Relaxed surfaces of In2AlSb3 (I-4m2)

Miller indices refer to the conventional cell with roughly a = 4.6 Å, c = 19.5 Å. A slab's termination, or an adsorbate's site, needn't be the most stable one. Unless it was free, the lattice is the bulk crystal's, which may come from another functional.

A (110) slab (10 Al, 20 In and 30 Sb atoms), relaxed in r2SCAN+rVV10:
60
Lattice="6.391 0 0 0 19.2112 0 0 0 30.3176" pbc="T T F"
In 0.096 6.44 8.45
In 6.295 12.771 8.45
Sb 1.928 4.472 8.547
Sb 4.464 14.739 8.547
Sb 4.492 1.621 8.67
Sb 4.643 8.383 8.683
Sb 1.748 10.828 8.683
Sb 1.899 17.59 8.67
Al 0 0 9.189
In 6.384 3.152 10.27
In 3.204 6.435 10.29
In 3.187 12.776 10.29
In 0.007 16.059 10.27
Al 3.196 0 10.433
Al 0 9.606 10.397
Sb 4.822 4.807 11.94
Sb 1.569 14.404 11.94
Sb 1.547 1.462 11.983
Sb 1.612 8.112 11.955
Sb 4.779 11.1 11.955
Sb 4.844 17.749 11.983
In 3.207 3.146 13.535
Al 3.196 9.606 13.53
In 3.184 16.065 13.535
Al 0 0 13.611
In 0.008 6.463 13.57
In 6.383 12.748 13.57
Sb 4.774 8.144 15.144
Sb 1.617 11.067 15.144
Sb 4.774 1.462 15.174
Sb 1.618 4.803 15.159
Sb 4.773 14.408 15.159
Sb 1.617 17.749 15.174
In 0.008 3.143 16.748
Al 0 9.606 16.707
In 6.383 16.069 16.748
Al 3.196 0 16.787
In 3.207 6.46 16.783
In 3.184 12.752 16.783
Sb 1.547 8.143 18.334
Sb 4.844 11.068 18.334
Sb 1.612 1.494 18.362
Sb 4.822 4.799 18.377
Sb 1.569 14.413 18.377
Sb 4.779 17.717 18.362
Al 0 0 19.92
Al 3.196 9.606 19.885
In 3.204 3.17 20.028
In 6.384 6.453 20.048
In 0.007 12.758 20.048
In 3.187 16.041 20.028
Al 0 9.606 21.129
Sb 4.643 1.222 21.635
Sb 4.492 7.984 21.647
Sb 1.899 11.227 21.647
Sb 1.748 17.989 21.635
Sb 1.928 5.133 21.771
Sb 4.464 14.078 21.771
In 0.096 3.165 21.868
In 6.295 16.046 21.868
